Relaxed surfaces of In6WO12 (R-3)

Miller indices refer to the conventional cell with roughly a = 9.5 Å, c = 8.9 Å. A slab's termination, or an adsorbate's site, needn't be the most stable one. Unless it was free, the lattice is the bulk crystal's, which may come from another functional.

A (21-31) slab (36 In, 72 O and 6 W atoms), relaxed in r2SCAN:
114
Lattice="6.2529 0 0 2.9732 12.7225 0 0 0 33.1691" pbc="T T F"
O 5.835 4.312 7.428
O 5.173 9.059 8.356
O 1.933 0.001 8.484
O 2.114 7.367 8.61
O 5.351 1.819 8.735
O 1.581 2.891 8.737
W 6.18 3.641 8.963
In 3.257 1.571 9.054
In 5.828 10.852 9.172
In 6.394 7.513 9.299
In 0.066 0.019 9.382
In 2.883 5.569 9.413
In 3.329 8.8 9.531
O 4.238 3.99 9.588
O 6.908 5.323 9.671
O 7.252 12.267 9.746
O 4.488 7.005 10.005
O 3.87 10.769 10.119
O 7.152 9.385 10.242
O 3.119 1.789 11.114
O 6.304 3.228 11.175
O 0.071 0.262 11.497
O 2.824 5.419 11.508
O 2.893 8.589 11.704
O 6.655 7.248 11.826
In 4.123 3.552 11.852
In 4.269 0.123 11.989
In 4.258 6.934 12.109
In 7.154 5.026 12.197
W 7.251 9.004 12.206
In 1.257 1.737 12.322
In 3.835 10.982 12.25
O 5.517 9.574 12.492
O 7.913 10.831 12.488
O 5.363 12.515 12.815
O 5.144 5.103 12.883
O 2.157 3.409 13.152
O 4.781 1.976 13.272
O 7.621 8.659 14.012
O 4.124 7.314 14.137
O 7.372 5.628 14.418
O 3.839 10.805 14.378
O 0.759 1.165 14.56
In 5.331 12.392 14.928
O 7.562 12.602 14.86
In 5.337 5.594 15.012
In 4.941 8.993 15.031
W 5.261 1.702 15.065
In 1.985 3.73 15.199
In 8.206 10.556 15.236
O 5.913 3.469 15.342
In 2.244 7.086 15.376
O 3.454 2.163 15.645
O 6.166 10.458 15.771
O 3.466 5.251 15.857
O 5.936 7.433 16.187
O 3.087 8.862 16.182
O 5.579 1.38 16.982
O 5.148 12.674 16.987
O 1.795 3.563 17.312
O 8.322 11.077 17.398
O 1.807 6.65 17.524
In 3.018 1.727 17.793
O 5.601 5.345 17.827
In 6.282 10.98 17.933
In 3.276 5.083 17.97
W 6.254 7.112 18.104
In 3.294 12.543 18.138
In 6.178 3.219 18.157
In 2.904 9.144 18.241
O 6.926 8.933 18.309
O 4.503 7.649 18.609
O 4.143 3.185 18.751
O 4.396 10.73 18.791
O 1.137 1.5 19.032
O 3.894 0.154 19.157
O 6.734 6.838 19.897
O 3.105 5.404 20.017
O 6.371 3.711 20.286
O 2.872 9.021 20.354
O 6.575 10.705 20.681
O 8.971 11.962 20.677
In 4.005 7.076 20.847
In 4.4 10.553 20.919
In 4.361 3.788 20.972
W 7.237 12.532 20.963
In 1.003 1.879 21.06
In 7.246 8.69 21.18
O 4.86 1.566 21.343
In 7.391 5.261 21.317
O 2.369 0.225 21.465
O 2.438 3.394 21.661
O 5.191 8.551 21.672
O 5.21 5.585 21.994
O 2.143 7.025 22.055
O 7.336 12.151 22.927
O 4.365 10.766 23.05
O 0.774 1.808 23.164
O 7.236 9.269 23.423
O 4.606 3.49 23.499
In 1.933 0.014 23.638
O 7.277 4.823 23.581
In 2.379 3.244 23.756
In 5.196 8.795 23.787
In 5.121 1.3 23.871
In 8.66 10.684 23.997
In 2.005 7.243 24.115
W 5.334 5.173 24.206
O 3.681 5.923 24.432
O 6.164 6.994 24.434
O 3.148 1.446 24.559
O 3.329 8.812 24.685
O 3.062 12.477 24.813
O 5.679 4.502 25.741

A (11-20) slab (18 In, 36 O and 3 W atoms), relaxed in r2SCAN:
57
Lattice="6.2529 0 0 -1.9822 7.8659 0 0 0 28.6869" pbc="T T F"
O 2.239 4.827 7.638
In 1.427 2.889 7.903
O 0.458 1.09 8.038
O 3.34 2.383 8.405
In 4.136 4.389 8.497
O -1.206 6.299 8.489
O -0.076 3.923 8.797
In 0.885 6.056 8.802
O 2.62 7.338 8.912
W 6.231 0.011 9.45
O 1.948 0.099 10.088
In 3.349 1.754 10.407
O 5.622 1.477 10.496
O 4.161 3.871 10.58
O 1.145 5.45 10.77
In -0.07 3.587 11.062
O 4.103 6.84 11.185
O 1.829 2.943 11.536
In 2.978 4.958 11.857
In 0.195 6.875 12.051
O 3.451 0.879 12.314
O -0.615 4.976 12.803
In 5.33 0.266 12.962
O 2.117 6.278 13.207
O -0.342 2.406 13.332
O 1.103 0.042 13.514
In 1.982 2.078 13.466
O 3.464 3.704 13.665
W -0.991 3.933 14.343
O 0.807 4.162 15.022
In 2.289 5.788 15.221
O 3.167 7.824 15.173
O 4.612 5.46 15.355
O 2.154 1.588 15.48
In -1.059 7.6 15.725
O 4.886 2.89 15.884
O 0.82 6.987 16.373
In 4.076 0.991 16.636
In 1.292 2.908 16.83
O 2.442 4.923 17.151
O 0.167 1.026 17.501
In 4.341 4.279 17.625
O 3.125 2.416 17.917
O 0.109 3.995 18.107
O -1.351 6.389 18.191
In 0.922 6.111 18.279
O 2.322 7.767 18.599
W -1.96 7.855 19.237
O 1.651 0.528 19.775
In 3.386 1.81 19.885
O 4.347 3.943 19.89
O 5.477 1.567 20.198
In 0.135 3.477 20.19
O 0.931 5.483 20.282
O 3.812 6.775 20.649
In 2.843 4.977 20.784
O 2.031 3.039 21.048

A (01-12) slab (18 In, 36 O and 3 W atoms), relaxed in r2SCAN:
57
Lattice="6.2529 0 0 0 9.5179 0 0 0 27.2441" pbc="T T F"
O 3.737 3.61 7.319
In 3.578 5.399 8.21
O 1.381 5.639 8.182
In 2.963 2.442 8.738
O 0.71 3.05 8.83
O 3.593 7.337 8.818
O 5.303 5.325 9.547
O 2.111 0.789 9.576
In 1.839 8.102 9.559
O 6.135 8.778 9.638
W 0.816 4.753 9.66
O 2.752 4.243 10.011
In 0.095 1.371 10.094
O 4.393 1.997 10.398
In 4.942 7.383 10.624
O 1.188 6.351 10.772
O 0.267 3.708 11.295
O 3.089 8.4 11.335
In 4.325 3.926 11.508
In 2.997 0.904 11.741
O 4.135 5.955 12.012
O 0.771 0.882 12.069
In 2.279 6.933 12.635
O 5.827 7.96 12.615
O 2.836 2.791 12.662
O 4.526 0.774 13.295
In 0.942 3.403 13.339
W 0 0 13.622
O 5.15 3.935 13.601
O 1.103 5.583 13.643
In 5.311 6.115 13.905
O 1.727 8.744 13.949
O 0.426 1.558 14.629
In 3.974 2.585 14.609
O 3.417 6.727 14.582
O 2.118 3.563 15.232
O 5.481 8.636 15.175
In 3.255 8.614 15.503
In 1.928 5.592 15.736
O 3.163 1.118 15.909
O 5.986 5.81 15.949
O 5.064 3.167 16.472
In 1.311 2.135 16.62
O 1.86 7.521 16.846
In 6.158 8.147 17.15
O 3.501 5.275 17.234
O 0.118 0.74 17.607
W 5.437 4.765 17.584
In 4.414 1.416 17.685
O 0.95 4.193 17.697
O 4.142 8.729 17.668
O 2.66 2.181 18.426
O 5.543 6.468 18.414
In 3.29 7.076 18.506
In 2.675 4.119 19.034
O 4.872 3.879 19.062
O 2.516 5.908 19.925

A (2-1-13) slab (30 In, 60 O and 5 W atoms), relaxed in r2SCAN:
95
Lattice="6.2529 0 0 0.9911 14.8087 0 0 0 29.9242" pbc="T T F"
O 3.707 5.204 7.325
In 2.924 3.692 8.367
O 0.656 4.47 8.559
In 3.608 6.704 8.643
O 1.395 7.104 8.714
O 1.93 2.013 8.876
In 6.391 2.611 9.642
O 3.627 8.404 9.747
O 4.363 2.754 9.792
W 0.827 5.811 9.826
O 5.306 6.315 9.931
O 4 14.156 9.883
O 2.717 5.113 10.065
In 2.951 1.201 10.685
In 1.87 8.942 10.653
O 6.156 9.535 10.902
In 3.016 12.854 10.969
O 0.592 1.172 11.145
O 6.453 4.195 11.134
O 7.024 13.368 11.193
O 2.154 11.018 11.307
O 1.184 6.922 11.395
In 4.221 4.3 11.452
In 4.947 7.941 11.516
In 6.362 11.432 11.882
O 2.78 2.807 12.147
O 4.428 0.653 12.361
O 4.117 6.156 12.438
O 3.102 8.712 12.458
O 4.437 11.937 12.458
W 7.194 14.795 12.473
O 2.752 14.155 12.718
In 0.922 3.35 13.028
In 2.273 6.962 13.318
O 5.091 3.763 13.433
In 2.992 10.543 13.409
O 5.814 7.952 13.571
O 0.747 10.469 13.708
O 0.3 1.303 13.839
O 6.523 13.493 13.774
O 1.073 5.382 13.894
In 4.346 13.502 14.001
In 3.972 2.146 14.055
In 5.286 5.804 14.292
O 2.842 12.106 14.813
O 2.124 3.052 14.866
O 4.515 9.989 14.884
O 1.738 8.363 15.04
W 6.253 9.176 14.962
O 3.138 0.492 15.058
O 3.411 6.247 15.111
In 0.967 12.548 15.632
In 1.289 1.397 15.87
In 1.907 4.85 15.923
O 5.18 12.97 16.03
O 4.962 2.24 16.085
O 5.983 4.86 16.15
O 5.506 7.883 16.216
O 6.692 10.4 16.354
In 3.261 7.809 16.516
O 1.161 14.589 16.491
In 3.98 11.39 16.606
In 4.34 0.194 16.896
O 3.501 4.197 17.206
W 5.312 3.557 17.451
O 1.816 6.415 17.467
O 3.151 9.64 17.466
O 2.136 12.196 17.486
O 0.834 2.891 17.563
O 2.481 0.737 17.777
In 6.144 6.921 18.042
In 1.306 10.411 18.408
O 5.069 11.43 18.529
In 2.032 14.052 18.472
O 4.099 7.335 18.617
O 5.482 4.984 18.731
O 4.67 2.372 18.779
O 6.053 14.158 18.79
In 3.237 5.498 18.955
O 6.349 8.818 19.022
In 2.311 2.342 19.239
In 4.383 9.41 19.272
O 3.536 13.239 19.86
O 2.252 4.196 20.042
O 0.947 12.037 19.993
O 0.899 0.789 20.132
W 5.425 12.542 20.098
O 2.626 9.948 20.177
In 5.124 0.933 20.282
O 3.332 1.531 21.048
O 4.858 11.248 21.21
In 2.645 11.648 21.281
O 5.597 13.882 21.365
In 3.329 14.66 21.557
O 2.546 13.148 22.599

A (10-11) slab (12 In, 24 O and 2 W atoms), relaxed in r2SCAN:
38
Lattice="6.2529 0 0 -0.9911 6.1738 0 0 0 25.821" pbc="T T F"
O 5.336 2.949 7.312
O 2.714 1.45 7.471
In 0.832 2.173 7.706
O -0.463 6.055 8.148
In 1.66 5.79 8.351
O 2.066 3.825 8.619
In 3.971 2.699 8.781
O 4.417 0.375 9.332
O 0.424 1.84 9.859
W 5.124 6.164 9.916
O 4.9 4.3 10.123
O 0.884 5.705 10.427
O 3.178 2.377 10.805
In 1.334 3.557 10.755
O 5.636 0.23 11.734
In 3.262 0.515 11.814
In 4.349 3.711 12.235
O 2.477 4.618 12.358
O 0.141 3.188 12.454
O 4.129 1.823 13.367
O 1.794 0.393 13.463
In -0.078 1.3 13.586
In 1.008 4.496 14.007
O 4.888 4.78 14.087
O 1.093 2.634 15.016
In 2.936 1.454 15.066
O 2.396 5.48 15.394
O 5.623 0.711 15.698
W 4.408 5.021 15.905
O 3.846 3.171 15.962
O -0.147 4.636 16.489
In 0.3 2.312 17.04
O 2.205 1.186 17.202
In 1.62 5.394 17.47
O 3.743 5.13 17.673
In 3.438 2.838 18.115
O 1.557 3.561 18.35
O 5.187 2.062 18.509

A (10-10) slab (24 In, 48 O and 4 W atoms), relaxed in r2SCAN:
76
Lattice="8.9505 0 0 0 9.5179 0 0 0 25.6184" pbc="T T F"
O 0.204 1.224 7.239
O 6.332 3.289 7.505
In 8.38 3.163 7.847
O 3.797 5.197 7.766
O 8.087 5.326 7.771
In 5.931 5.332 8.114
O 1.556 8.41 8.076
O 5.356 7.368 8.397
In 3.269 7.145 8.46
W 0.278 0.059 8.647
O 3.584 1.945 8.852
In 5.696 2.101 9.03
O 7.956 8.407 9.13
In 2.91 3.91 9.277
O 7.895 1.645 9.379
O 0.715 3.785 9.414
In 0.025 5.931 9.564
O 2.202 5.92 9.843
O 5.007 4.011 10.015
O 1.116 0.543 10.204
O 6.918 5.827 10.256
In 5.82 7.989 10.334
O 3.574 8.338 10.295
O 5.498 0.699 10.516
In 3.273 0.863 10.668
In 0.189 2.508 11.073
O 2.416 2.743 11.289
O 7.073 3.267 11.485
W 5.891 4.731 11.549
O 0.397 6.797 11.485
O 4.769 6.289 11.599
In 2.718 6.95 11.681
O 6.689 8.524 12.223
In 8.866 8.649 12.319
In 6.283 1.253 12.399
O 8.455 1.123 12.578
O 2.015 8.782 12.624
O 4.155 0.904 12.83
O 4.795 3.855 12.788
O 0.495 3.636 13.041
O 6.936 5.495 12.994
In 2.668 3.506 13.22
In 0.085 5.628 13.299
O 2.261 5.753 13.395
In 6.232 7.326 13.938
O 4.181 7.988 14.02
W 3.059 0.028 14.07
O 1.877 1.492 14.133
O 8.554 7.479 14.133
O 6.534 2.016 14.329
In 8.761 2.251 14.545
In 5.677 3.896 14.95
O 3.452 4.06 15.102
O 5.377 5.939 15.324
In 3.131 6.288 15.285
O 7.835 4.216 15.414
O 2.033 8.45 15.362
O 3.944 0.748 15.603
O 6.749 8.357 15.776
In 8.925 8.346 16.054
O 8.235 0.974 16.205
O 1.055 3.114 16.239
In 6.041 0.849 16.341
O 0.994 5.87 16.489
In 3.255 2.658 16.588
O 5.366 2.814 16.766
W 8.672 4.7 16.972
O 3.595 6.909 17.221
In 5.681 7.132 17.159
O 7.394 5.866 17.542
In 3.02 8.945 17.504
In 0.57 1.596 17.772
O 0.863 8.951 17.847
O 5.154 9.08 17.852
O 2.618 1.47 18.114
O 8.747 3.535 18.379
